Relaxed structures: Pm-3m FeNi3(100) on Cmcm InI(010)

2 cells of FeNi3(100) on 1 of InI(010), with [01-1] along [001]; the film is strained by −2.1% and −5.0% in the plane and +3.9% along its normal. The learned potential PET-MAD placed the film on the substrate, for up to three pairs of terminations. DFT then relaxed up to 6 Å on each side of the interface, with the rest of the substrate held and the rest of the film rigid, and the same atoms of each slab alone.

The interface (8 Fe, 8 I, 8 In and 24 Ni atoms), relaxed in r2SCAN+rVV10:
48
Lattice="4.711 0 0 0 4.8519 0 0 0 50.4" pbc="T T F"
In 1.186 4.851 6.587
I 3.544 2.431 7.16
I 1.181 0 9.795
In 3.527 2.416 10.375
In 1.178 2.426 12.89
I 3.533 0 13.478
I 1.178 2.426 16.097
In 3.533 0 16.686
In 1.178 0 19.204
I 3.533 2.426 19.792
I 1.178 0 22.412
In 3.533 2.426 23
In 1.179 2.432 25.455
I 3.539 0.003 26.051
I 1.191 2.424 28.677
In 3.548 4.849 29.132
Ni 0.021 1.216 31.117
Ni 2.365 1.216 31.118
Ni 0.021 3.629 31.117
Ni 2.365 3.629 31.118
Fe 3.549 4.848 32.834
Fe 1.193 2.422 32.873
Ni 3.549 2.422 32.908
Ni 1.193 4.848 32.911
Ni 0.015 1.208 34.711
Ni 2.372 1.208 34.711
Ni 0.015 3.637 34.711
Ni 2.372 3.637 34.711
Fe 1.193 2.422 36.523
Ni 3.549 2.422 36.523
Ni 1.193 4.848 36.523
Fe 3.549 4.848 36.523
Ni 0.016 1.21 38.343
Ni 2.371 1.21 38.343
Ni 0.016 3.635 38.343
Ni 2.371 3.635 38.343
Fe 1.193 2.422 40.163
Ni 3.549 2.422 40.163
Ni 1.193 4.848 40.163
Fe 3.549 4.848 40.163
Ni 0.016 1.21 41.984
Ni 2.371 1.21 41.984
Ni 0.016 3.635 41.984
Ni 2.371 3.635 41.984
Fe 1.193 2.422 43.804
Ni 3.549 2.422 43.804
Ni 1.193 4.848 43.804
Fe 3.549 4.848 43.804

The strained slab of Pm-3m FeNi3(100) alone (8 Fe and 24 Ni atoms), relaxed in r2SCAN+rVV10:
32
Lattice="4.711 0 0 0 4.8519 0 0 0 25.92" pbc="T T F"
Ni 0.015 1.21 6.639
Ni 2.371 1.21 6.639
Ni 0.015 3.635 6.639
Ni 2.371 3.635 6.639
Fe 1.193 2.423 8.372
Ni 3.548 2.423 8.424
Ni 1.193 4.848 8.424
Fe 3.548 4.848 8.372
Ni 0.015 1.21 10.231
Ni 2.371 1.21 10.231
Ni 0.015 3.636 10.231
Ni 2.371 3.635 10.231
Fe 1.193 2.423 12.05
Ni 3.549 2.423 12.05
Ni 1.193 4.849 12.05
Fe 3.549 4.849 12.05
Ni 0.015 1.21 13.87
Ni 2.371 1.21 13.87
Ni 0.015 3.636 13.87
Ni 2.371 3.636 13.87
Fe 1.193 2.423 15.69
Ni 3.549 2.423 15.69
Ni 1.193 4.849 15.69
Fe 3.549 4.849 15.69
Ni 0.015 1.21 17.511
Ni 2.371 1.21 17.511
Ni 0.015 3.636 17.511
Ni 2.371 3.636 17.511
Fe 1.193 2.423 19.331
Ni 3.549 2.423 19.331
Ni 1.193 4.849 19.331
Fe 3.549 4.849 19.331

The interface (8 Fe, 8 I, 8 In and 24 Ni atoms), relaxed in r2SCAN+rVV10:
48
Lattice="4.711 0 0 0 4.8519 0 0 0 51.2" pbc="T T F"
In 1.186 4.851 6.755
I 3.544 2.431 7.328
I 1.181 0 9.963
In 3.527 2.416 10.543
In 1.178 2.426 13.058
I 3.533 0 13.646
I 1.178 2.426 16.266
In 3.533 0 16.854
In 1.178 0 19.372
I 3.533 2.426 19.961
I 1.178 0 22.58
In 3.533 2.426 23.168
In 1.167 2.302 25.535
I 3.58 4.845 26.227
I 1.325 2.538 28.699
In 3.966 0.467 29.491
Fe 0.807 2.021 31.6
Fe 3.023 4.276 31.705
Ni 3.152 1.866 31.837
Ni 0.674 4.434 31.821
Ni 1.898 3.136 33.542
Ni 1.9 0.718 33.554
Ni 4.266 0.721 33.603
Ni 4.263 3.139 33.556
Fe 0.728 1.927 35.372
Ni 3.079 1.938 35.389
Ni 0.733 4.348 35.391
Fe 3.086 4.362 35.355
Ni 1.907 0.718 37.196
Ni 4.263 0.718 37.196
Ni 1.907 3.144 37.196
Ni 4.263 3.144 37.196
Fe 0.729 1.931 39.016
Ni 3.085 1.931 39.016
Ni 0.729 4.357 39.016
Fe 3.085 4.357 39.016
Ni 1.907 0.718 40.836
Ni 4.263 0.718 40.836
Ni 1.907 3.144 40.836
Ni 4.263 3.144 40.836
Fe 0.729 1.931 42.657
Ni 3.085 1.931 42.657
Ni 0.729 4.357 42.657
Fe 3.085 4.357 42.657
Ni 1.907 0.718 44.477
Ni 4.263 0.718 44.477
Ni 1.907 3.144 44.477
Ni 4.263 3.144 44.477

The strained slab of Pm-3m FeNi3(100) alone (8 Fe and 24 Ni atoms), relaxed in r2SCAN+rVV10:
32
Lattice="4.711 0 0 0 4.8519 0 0 0 25.92" pbc="T T F"
Fe 0.746 1.948 6.511
Fe 3.102 4.374 6.511
Ni 3.102 1.948 6.69
Ni 0.746 4.374 6.69
Ni 1.924 0.735 8.414
Ni 4.279 0.735 8.414
Ni 1.924 3.161 8.414
Ni 4.279 3.161 8.414
Fe 0.746 1.948 10.218
Ni 3.102 1.948 10.242
Ni 0.746 4.374 10.242
Fe 3.102 4.374 10.218
Ni 1.924 0.735 12.05
Ni 4.279 0.735 12.05
Ni 1.924 3.161 12.05
Ni 4.279 3.161 12.05
Fe 0.746 1.948 13.87
Ni 3.102 1.948 13.87
Ni 0.746 4.374 13.87
Fe 3.102 4.374 13.87
Ni 1.924 0.735 15.69
Ni 4.279 0.735 15.69
Ni 1.924 3.161 15.69
Ni 4.279 3.161 15.69
Fe 0.746 1.948 17.511
Ni 3.102 1.948 17.511
Ni 0.746 4.374 17.511
Fe 3.102 4.374 17.511
Ni 1.924 0.735 19.331
Ni 4.279 0.735 19.331
Ni 1.924 3.161 19.331
Ni 4.279 3.161 19.331
